Relaxed structures from a DFT study of interstitial H near the interface of Si3N4 on Si(001)

They can include metastable forms and reference structures, such as a clean host or a free molecule. Learned potentials proposed many of the starting structures, and made any amorphous part.

A periodic cell (H37N144Si326, net moment 1 μB), relaxed in HSE06:
507
Lattice="11.5491 11.5491 0 -11.5491 11.5491 0 0.5542 0.4135 28.1478" pbc="T T T"
Si -4.995 8.945 0.032
Si 6.567 8.997 0.024
N -4.681 15.098 0.036
N 6.831 15.115 0.017
N -0.143 5.026 0.099
N -5.019 10.632 0.12
N 6.597 10.697 0.094
N -0.134 16.56 0.117
H 0.094 5.995 0.262
H 0.096 17.534 0.265
N -7.508 15.499 0.47
N 4.03 15.497 0.473
N -7.422 11.751 0.577
N 4.158 11.764 0.561
Si 9.577 12.177 0.572
Si -1.844 12.002 0.803
Si -1.629 4.56 0.968
Si -1.834 8.476 0.964
Si -1.62 16.101 0.99
Si -1.821 20.009 0.955
Si 2.484 3.47 1.144
Si -9.035 11.517 1.244
Si 2.552 11.517 1.234
Si 2.48 15.012 1.151
Si -5.905 15.36 1.215
Si 5.632 15.367 1.216
Si 2.831 7.728 1.349
Si -5.929 11.405 1.412
Si 5.659 11.438 1.39
Si 2.831 19.261 1.357
Si 5.228 7.855 1.543
Si -6.327 7.831 1.562
H 8.898 11.246 1.629
Si -1.609 2.38 2.195
Si -1.584 13.91 2.223
Si 2.133 5.663 2.349
Si -1.774 6.39 2.37
Si 2.134 17.202 2.365
Si -1.762 17.939 2.387
Si -5.655 5.81 2.521
Si -1.907 10.204 2.489
Si -5.653 17.371 2.506
Si -9.368 9.623 2.595
Si 2.18 9.641 2.587
Si -5.566 13.464 2.57
Si 5.987 13.48 2.573
Si 9.759 9.982 2.676
Si 2.272 13.349 2.706
Si -9.284 13.355 2.702
Si -5.823 9.676 2.939
Si 5.753 9.696 2.916
Si 0.186 6.044 3.7
Si -3.519 13.701 3.724
Si 8.031 13.706 3.722
Si 0.198 17.591 3.723
Si 0.184 2.119 3.762
Si -3.664 6.045 3.777
Si 0.111 9.874 3.772
Si 0.204 13.685 3.792
Si -3.666 17.597 3.777
Si 3.978 5.773 3.885
Si 3.978 17.314 3.9
Si 0.197 21.331 3.894
Si -3.714 9.844 3.958
Si 7.839 9.813 4.001
Si -7.406 13.475 4.057
Si 4.148 13.474 4.06
Si -7.694 9.727 4.234
Si 3.873 9.737 4.214
Si -3.615 4.071 5.121
Si 0.178 4.083 5.098
Si 0.175 7.914 5.143
Si -3.618 15.619 5.118
Si 0.188 15.642 5.12
Si 0.176 0.205 5.202
Si -3.686 7.88 5.247
Si -3.652 11.813 5.231
Si 0.171 11.763 5.2
Si 7.908 11.812 5.226
Si 0.226 19.401 5.237
Si 3.966 7.7 5.314
Si 7.858 7.858 5.278
Si -7.497 15.474 5.299
Si 4.055 15.468 5.31
Si 3.964 19.238 5.332
Si -7.539 11.668 5.5
Si 4.017 11.665 5.498
Si -1.715 4.047 6.518
Si -1.719 15.597 6.521
Si 2.063 4.019 6.555
Si -5.606 7.83 6.607
Si 2.034 7.842 6.608
Si 5.931 7.821 6.62
Si -1.73 7.851 6.556
Si -1.735 11.721 6.605
Si 9.819 11.716 6.606
Si -5.527 15.572 6.563
Si 2.072 15.567 6.573
Si 6.027 15.57 6.567
Si -1.725 19.388 6.58
Si -9.528 11.744 6.698
Si -5.532 11.728 6.69
Si 2.022 11.741 6.691
Si 6.024 11.725 6.688
Si 2.07 19.35 6.677
Si -1.731 2.14 7.92
Si -1.73 5.939 7.937
Si -1.734 13.691 7.922
Si 2.047 2.148 7.99
Si -5.572 5.921 7.966
Si 2.059 5.923 7.952
Si -5.573 9.748 7.98
Si 5.978 9.747 7.981
Si -9.471 9.757 7.988
Si -1.738 9.761 7.955
Si 2.074 9.758 7.976
Si -5.568 13.689 7.984
Si 2.047 13.689 7.993
Si 5.985 13.685 7.985
Si 2.084 17.442 8.003
Si -5.581 17.464 7.973
Si -1.732 17.479 7.955
Si -1.736 21.308 7.962
Si -3.653 5.939 9.316
Si 0.17 5.927 9.335
Si 4.007 5.944 9.29
Si -3.66 9.733 9.344
Si 7.889 9.731 9.347
Si -7.522 9.767 9.315
Si 4.023 9.765 9.309
Si -7.535 13.698 9.3
Si -3.637 13.693 9.321
Si 4.016 13.693 9.301
Si 7.916 13.691 9.321
Si -3.66 17.484 9.324
Si 4.033 17.482 9.314
Si 0.144 2.144 9.351
Si 0.173 9.739 9.353
Si 0.142 13.691 9.352
Si 0.171 17.467 9.35
Si 0.175 21.286 9.36
Si -7.526 11.728 10.601
Si -3.655 11.726 10.606
Si 0.17 11.717 10.629
Si 4.021 11.724 10.599
Si 7.895 11.726 10.607
Si 11.721 11.719 10.63
Si -3.663 4.058 10.719
Si 0.171 4.056 10.742
Si 4 4.062 10.688
Si -3.674 7.811 10.742
Si 0.181 7.811 10.747
Si 4.017 7.837 10.701
Si -3.667 15.605 10.725
Si 4.014 15.6 10.7
Si -3.675 19.359 10.745
Si 4.022 19.386 10.707
Si 0.171 15.598 10.752
Si 0.182 19.358 10.753
Si -5.595 11.767 11.926
Si 5.954 11.764 11.925
Si -9.441 11.748 11.959
Si -1.748 11.666 11.968
Si 2.106 11.748 11.959
Si 9.803 11.666 11.968
Si -5.633 15.628 12.049
Si -1.747 4.067 12.091
Si 2.112 4.073 12.099
Si -5.626 7.822 12.105
Si -1.75 7.779 12.108
Si 2.121 7.825 12.123
Si 5.919 7.821 12.103
Si -1.749 15.613 12.097
Si 2.116 15.62 12.102
Si 5.926 15.622 12.056
Si -1.75 19.326 12.111
Si 2.124 19.372 12.126
Si -5.567 9.865 13.28
Si 2.076 9.85 13.331
Si 5.98 9.863 13.279
Si -1.74 13.601 13.27
Si 9.812 13.604 13.266
Si -5.664 13.67 13.317
Si 5.889 13.664 13.321
Si 2.078 21.4 13.331
Si 2.148 2.097 13.355
Si -1.752 9.754 13.356
Si 9.799 9.753 13.356
Si 2.149 13.644 13.357
Si -1.745 5.914 13.593
Si 2.14 5.926 13.602
Si 5.884 5.907 13.565
Si -1.746 17.461 13.596
Si 2.142 17.473 13.604
Si 5.886 17.456 13.565
Si -3.693 13.566 14.53
Si 7.861 13.564 14.53
Si 0.181 2.021 14.593
Si -7.499 10.016 14.571
Si 4.048 10.017 14.57
Si 0.181 13.569 14.594
Si -3.683 9.736 14.681
Si 7.866 9.734 14.679
Si 0.16 9.775 14.713
Si 0.161 21.324 14.713
Si -7.522 13.737 14.791
Si 4.028 13.736 14.792
Si -3.733 5.843 14.923
Si -3.735 17.391 14.924
Si 0.212 5.921 14.986
Si 0.214 17.469 14.987
Si 4.025 5.92 15.114
Si 4.027 17.468 15.115
Si -3.7 11.72 15.925
Si 7.854 11.718 15.923
Si -7.433 8.216 15.973
Si 4.115 8.217 15.972
Si 0.094 11.723 16.018
Si 11.645 11.723 16.017
Si 0.171 3.787 16.096
Si -3.776 7.865 16.15
Si 7.774 7.865 16.149
Si -7.534 11.825 16.126
Si 4.013 11.824 16.126
Si -3.684 15.284 16.08
Si 0.171 15.336 16.098
Si 7.867 15.285 16.076
Si 0.287 7.976 16.245
Si 0.29 19.526 16.244
Si -7.552 15.352 16.571
Si 3.997 15.352 16.572
H -1.932 9.805 17.125
H 9.621 9.807 17.119
Si -1.751 3.15 17.281
Si -1.807 8.315 17.307
Si -1.863 12.228 17.279
Si 9.69 12.228 17.277
Si -1.751 14.698 17.282
Si -1.803 19.865 17.303
Si 2.352 8.68 17.393
Si -5.52 11.702 17.388
Si 6.032 11.701 17.382
Si -9.557 11.788 17.395
Si 1.99 11.787 17.396
Si 2.353 20.231 17.394
Si -5.645 8.529 17.462
Si 5.905 8.529 17.46
Si -5.38 14.761 17.647
Si 6.171 14.764 17.642
Si 1.813 3.309 17.73
Si 1.811 14.857 17.732
N -5.465 10.131 18.17
N 6.085 10.132 18.167
N -9.437 10.248 18.253
N 2.108 10.246 18.252
N 6.284 13.101 18.448
N 1.63 1.642 18.472
N 2.771 7.434 18.542
N -5.269 13.1 18.458
N 1.626 13.19 18.474
N 2.77 18.986 18.545
N -5.901 7.38 18.739
N 5.649 7.379 18.737
H -5.173 6.677 18.812
H 6.376 6.674 18.806
N -1.742 3.993 18.868
N 1.342 4.525 18.937
H 0.039 7.19 18.879
H -4.73 10.092 18.883
H 6.826 10.095 18.875
N -1.741 15.541 18.869
N -4.896 15.881 18.941
N 6.653 15.883 18.938
N 1.339 16.071 18.941
H 0.04 18.748 18.885
N 4.021 5.1 19.428
Si 4.176 6.834 19.406
N -0.414 9.884 19.43
Si -1.614 11.15 19.392
Si 9.943 11.152 19.389
N 4.018 16.652 19.428
Si 4.175 18.386 19.408
N -0.405 21.436 19.432
Si 1.357 7.333 19.531
Si 1.358 18.889 19.535
Si -1.722 8.713 19.617
Si -1.714 20.264 19.611
Si -3.32 4.067 19.668
Si -3.319 15.616 19.668
Si -0.215 4.246 19.752
Si 1.246 10.148 19.783
Si -0.216 15.793 19.756
Si 1.255 21.702 19.786
Si 0.792 1.368 20.038
Si 0.785 12.914 20.04
N -2.788 10.075 20.121
N 8.767 10.076 20.112
N -0.873 12.416 20.213
N 10.684 12.415 20.213
Si -5.13 13.247 20.218
Si 6.416 13.248 20.206
Si -6.175 15.854 20.186
Si 5.371 15.854 20.179
Si 2.476 4.898 20.258
Si 2.473 16.449 20.258
H -1.493 13.194 20.405
H 10.065 13.193 20.408
N 1.634 8.731 20.54
N 1.641 20.285 20.546
N 0.508 2.925 20.647
N -3.722 14.179 20.615
N 7.822 14.178 20.613
N -6.439 14.26 20.705
N 5.099 14.258 20.682
N 0.504 14.471 20.654
N 1.744 6.334 20.811
N -9.943 11.54 20.799
N 1.594 11.534 20.796
N 1.743 17.885 20.813
H -7.546 10.247 20.889
H 3.988 10.25 20.869
N -2.246 7.764 20.991
H -5.41 8.681 21.042
H 6.144 8.68 21.015
N -2.242 19.315 20.983
N -3.151 5.051 21.082
N -3.151 16.604 21.08
N 4.153 7.173 21.179
N 4.154 18.719 21.183
N -0.597 5.064 21.262
N -0.597 16.612 21.264
Si 2.576 7.724 21.524
N -5.549 12.124 21.51
N 5.987 12.123 21.492
Si 2.578 19.272 21.529
H -5.021 5.78 21.6
Si -3.189 9.223 21.6
Si 8.361 9.223 21.587
H -5.02 17.343 21.592
Si -1.948 6.151 21.685
N -4.915 9.239 21.733
N 6.633 9.238 21.712
N -5.762 16.66 21.656
N 5.781 16.65 21.655
Si -1.948 17.704 21.681
N 3.102 4.382 21.805
N 3.093 15.928 21.805
N -7.55 10.411 21.895
N 3.988 10.407 21.876
Si -0.296 3.486 22.034
Si -0.303 15.034 22.039
Si -3.243 15.147 21.991
Si 8.309 15.14 21.99
Si 4.873 13.351 22.135
Si 4.291 5.707 22.205
Si -8.89 11.485 22.228
Si 2.65 11.48 22.221
Si -6.656 13.35 22.161
Si 4.287 17.25 22.206
Si -5.838 10.587 22.295
Si 5.701 10.58 22.27
N 3.161 13.132 22.346
N -1.76 2.771 22.369
N -8.37 13.133 22.359
N -1.766 14.323 22.376
H 0.046 8.745 22.476
H 0.051 20.298 22.479
Si 2.516 3.117 22.827
H -0.534 11.582 22.809
H 11.024 11.588 22.799
Si 2.5 14.663 22.827
N -0.241 7.961 23.048
N -0.239 19.515 23.05
N 2.41 8.09 23.108
N 2.411 19.635 23.114
N 0.834 3.053 23.2
N -2.575 9.546 23.23
N 8.973 9.547 23.216
N 0.819 14.603 23.214
N -2.263 6.42 23.42
N -2.266 17.977 23.413
N -3.546 15.368 23.703
N 8.008 15.358 23.701
Si -1.73 8.087 23.826
N -9.459 10.854 23.8
N 2.091 10.852 23.797
N -0.664 11.538 23.817
N 10.887 11.54 23.806
N -6.109 13.582 23.823
N 5.425 13.589 23.79
Si -1.731 19.642 23.821
N 4.23 5.948 23.912
Si 1.11 7.434 23.932
N -3.327 12.502 23.871
N 8.221 12.503 23.858
Si -2.441 13.97 23.902
Si 9.119 13.967 23.899
N 4.224 17.49 23.912
Si 1.109 18.986 23.939
N -5.488 10.825 24.005
N 6.05 10.82 23.979
N 1.377 5.796 24.092
N 1.367 17.346 24.107
H 4.426 7.934 24.232
Si -2.324 11.086 24.185
Si 9.227 11.087 24.164
H 4.426 19.482 24.24
Si 2.664 9.262 24.306
Si 2.666 20.814 24.307
N 3.083 3.529 24.373
Si 6.569 12.433 24.403
N 3.073 15.075 24.37
Si -3.149 5.32 24.483
H 0.621 5.28 24.53
Si -4.962 12.433 24.453
H 0.609 16.832 24.545
Si -3.153 16.884 24.479
Si 2.84 5.205 24.746
N -7.252 8.834 24.687
N 4.297 8.834 24.682
Si 2.834 16.749 24.747
Si 0.46 2.769 24.826
Si 0.795 11.551 24.771
Si 0.439 14.306 24.838
Si 0.792 23.107 24.771
N -4.503 6.283 24.894
N -4.502 17.851 24.898
N -1.243 2.542 25.049
Si 5.498 5.644 25.023
Si 5.494 17.179 25.019
N -1.268 14.082 25.066
Si -7.087 14.341 25.076
Si 4.456 14.335 25.059
N 1.402 8.449 25.316
Si -5.991 9.773 25.285
Si 5.561 9.776 25.273
N 1.402 20.007 25.319
N 1.294 1.499 25.532
N -1.453 8.408 25.549
N 1.285 13.042 25.535
N -1.454 19.965 25.546
N 8.794 10.843 25.834
N -6.319 15.692 25.792
N 5.224 15.679 25.786
N 0.416 4.107 25.885
N -2.751 10.84 25.857
N 0.4 15.641 25.909
N -2.429 4.876 26.021
N -2.43 16.45 26.014
N 0.34 10.724 26.144
N 6.521 12.547 26.136
N 0.323 22.287 26.145
N -4.982 12.556 26.196
Si 0.109 20.61 26.248
Si -1.223 3.725 26.253
N -4.57 8.838 26.281
N 6.989 8.851 26.282
Si 0.11 9.049 26.252
N -7.631 13.276 26.323
N 3.908 13.269 26.302
Si -1.242 15.284 26.252
Si -4.78 7.071 26.442
Si 6.774 7.083 26.45
Si -2.733 9.23 26.352
Si 8.82 9.24 26.351
N 2.821 5.345 26.488
N -6.805 10.574 26.52
N 4.755 10.558 26.527
N 2.816 16.882 26.489
N 5.2 6.521 26.57
N 5.196 18.056 26.566
Si 7.966 11.989 26.94
Si -9.252 13.272 26.947
Si 2.298 13.266 26.942
H -7.514 10.027 26.986
H 4.039 10.008 26.98
Si -3.559 11.935 27.04
Si -6.521 12.173 27.006
Si 5.015 12.169 26.983
Si 4.444 5.066 27.073
Si 4.44 16.603 27.07
Si 1.423 4.584 27.156
Si 1.422 16.119 27.166
N 8.98 13.092 27.616
H -1.306 14.801 27.634
H -1.147 3.342 27.666
Si -2.975 5.094 27.679
N -3.751 6.601 27.688
Si -2.959 16.649 27.684
N -3.75 18.151 27.697
Si 0.443 11.079 27.823
Si 0.395 22.645 27.829
N 2.063 3.193 27.938
N -2.527 12.866 27.915
N 2.064 14.729 27.944
H -3.15 7.334 28.049
N 0.048 9.258 28.019
N -9.567 11.907 28.016
N 2.031 11.885 28
H 7.702 14.559 28.038
N 0.047 20.818 28.016
H 2.997 8.325 28.069
N -2.71 9.01 28.061
N 8.848 9.033 28.067
H -3.793 14.544 28.12
H -3.168 18.886 28.085
H 3 19.861 28.077
